Nb4Pt2In5 (P2/m)

This crystal was derived from Hf4Pt2In5 (P2/m; itself a constructed crystal) by replacing Hf by Nb.

Method
We optimised the atoms and lattice with plane-wave r2SCAN in VASP, keeping the symmetry. For comparison we relaxed it with PBEsol (VASP) and the machine-learned potential PET-MAD-S 1.6.

Computing times, on virtual CPUs of a shared Intel Xeon server
Method | k-points | One run
r2SCAN (VASP) | 4×9×3 | not given
r2SCAN (GPAW) | 4×9×3 | 15 min on 8 CPUs
PBEsol (VASP) | 4×9×3 | not given
MS0 (VASP) | 4×9×3 | not given
PET-MAD-S 1.6 | n/a | under 1 s on 1 CPU
One run is the wall time to compute the 11-atom cell from scratch, at fixed geometry with those k-points, plus any analysis of its bands, orbitals and charges, which differs between methods.

The density of states is a broadened average over interpolated bands, and can be 20% or more from the value at the Fermi level itself.

Structure
The crystal is monoclinic (P2/m). Its primitive cell in POSCAR format:
Nb4Pt2In5
1.0
7.4712 0 0.0244
0 2.9434 0
-0.5964 0 9.5549
In Nb Pt
5 4 2
Direct
0 0.5 0
0.0575 0.5 0.3187
0.9425 0.5 0.6813
0.328 0.5 0.8458
0.672 0.5 0.1542
0.2494 0 0.5637
0.7506 0 0.4363
0.3185 0 0.1205
0.6815 0 0.8795
0.4335 0.5 0.364
0.5665 0.5 0.636

Properties
Property | Method and value
Formation energy (eV/atom) | r2SCAN gives −0.261, PBEsol gives −0.217, PET-MAD-S 1.6 gives −0.287
Volume per atom (Å³) | r2SCAN gives 19.11, PBEsol gives 18.65, PET-MAD-S 1.6 gives 19.04
Bulk modulus (GPa) | PET-MAD-S 1.6 gives 124
Density of states within 0.4 eV of E_F (states/eV per atom) | r2SCAN gives 0.50, PBEsol gives 0.55

It has no band gap in r2SCAN, and the states at the Fermi level are mainly Nb d.

Stability
At 0 K, PET-MAD-S 1.6 finds no imaginary vibration in a supercell of 44 atoms.